Relaxed crystal structures

Y6N5F (C2/m), relaxed in r2SCAN:
{"group": "C2/m", "cell": {"a": 6.009, "b": 10.397, "c": 6.001, "beta": 109.65}, "sites": [["Y", "4i", 0.2365, 0, 0.7638], ["Y", "8j", 0.2388, 0.1756, 0.2437], ["N", "2a", 0, 0, 0], ["N", "4g", 0, 0.3337, 0], ["N", "4h", 0, 0.1669, 0.5], ["F", "2d", 0, 0.5, 0.5]]}

Th5N6F2 (R-3m), relaxed in r2SCAN:
{"group": "R-3m", "cell": {"a": 3.929, "c": 47.753}, "sites": [["Th", "3a", 0, 0, 0], ["Th", "6c", 0, 0, 0.3965], ["Th", "6c", 0, 0, 0.1258], ["N", "6c", 0, 0, 0.3087], ["N", "6c", 0, 0, 0.0751], ["N", "6c", 0, 0, 0.447], ["F", "6c", 0, 0, 0.1814]]}

Y4N3F3 (I213), relaxed in r2SCAN:
{"group": "I2_13", "cell": {"a": 10.867}, "sites": [["Y", "8a", 0.2666, 0.2666, 0.2666], ["Y", "12b", 0.9548, 0, 0.25], ["Y", "12b", 0.4824, 0, 0.25], ["N", "24c", 0.3846, 0.1428, 0.3839], ["F", "24c", 0.5973, 0.8311, 0.6282]]}

Y4N3F3 (R32), no spin, relaxed in r2SCAN:
{"group": "R32", "cell": {"a": 5.95, "c": 15.479}, "sites": [["Y", "6c", 0, 0, 0.0949], ["Y", "6c", 0, 0, 0.3796], ["N", "9d", 0.2924, 0, 0], ["F", "9e", 0.7232, 0, 0.5]]}

YBe3N3 (Pm-3n), relaxed in r2SCAN:
{"group": "Pm-3n", "cell": {"a": 4.91}, "sites": [["Y", "2a", 0, 0, 0], ["Be", "6c", 0.25, 0, 0.5], ["N", "6d", 0.25, 0.5, 0]]}

Y3N2F3 (R-3m), relaxed in r2SCAN:
{"group": "R-3m", "cell": {"a": 3.635, "c": 29.813}, "sites": [["Y", "3a", 0, 0, 0], ["Y", "6c", 0, 0, 0.4263], ["N", "6c", 0, 0, 0.287], ["F", "6c", 0, 0, 0.1161], ["F", "3b", 0, 0, 0.5]]}

Y3Si6N10F (P4bm), no spin, relaxed in r2SCAN:
{"group": "P4bm", "cell": {"a": 9.75, "c": 4.848}, "sites": [["Y", "2a", 0, 0, 0], ["Y", "4c", 0.7059, 0.2059, 0.0289], ["Si", "4c", 0.0912, 0.5912, 0.0812], ["Si", "8d", 0.2199, 0.0656, 0.5666], ["N", "8d", 0.2426, 0.0551, 0.2114], ["N", "8d", 0.0921, 0.1749, 0.6839], ["N", "4c", 0.1423, 0.6423, 0.7418], ["F", "2b", 0.5, 0, 0.4043]]}

PaNF (R-3m), relaxed in r2SCAN:
{"group": "R-3m", "cell": {"a": 3.89, "c": 19.971}, "sites": [["Pa", "6c", 0, 0, 0.2361], ["N", "6c", 0, 0, 0.123], ["F", "6c", 0, 0, 0.3651]]}

YPa3N6 (Ia-3), relaxed in r2SCAN:
{"group": "Ia-3", "cell": {"a": 10.829}, "sites": [["Y", "8b", 0.25, 0.25, 0.25], ["Pa", "24d", 0.9701, 0, 0.25], ["N", "48e", 0.3898, 0.145, 0.3858]]}

Pa2N3F (P42/mcm), relaxed in SCAN:
{"group": "P4_2/mcm", "cell": {"a": 5.445, "c": 5.454}, "sites": [["Pa", "4i", 0.2687, 0.2687, 0], ["F", "2b", 0, 0, 0.25], ["N", "2d", 0.5, 0.5, 0.25], ["N", "4e", 0, 0.5, 0.25]]}

Pa2N3F (P42/mcm), relaxed in r2SCAN:
{"group": "P4_2/mcm", "cell": {"a": 5.462, "c": 5.471}, "sites": [["Pa", "4i", 0.2686, 0.2686, 0], ["F", "2b", 0, 0, 0.25], ["N", "2d", 0.5, 0.5, 0.25], ["N", "4e", 0, 0.5, 0.25]]}
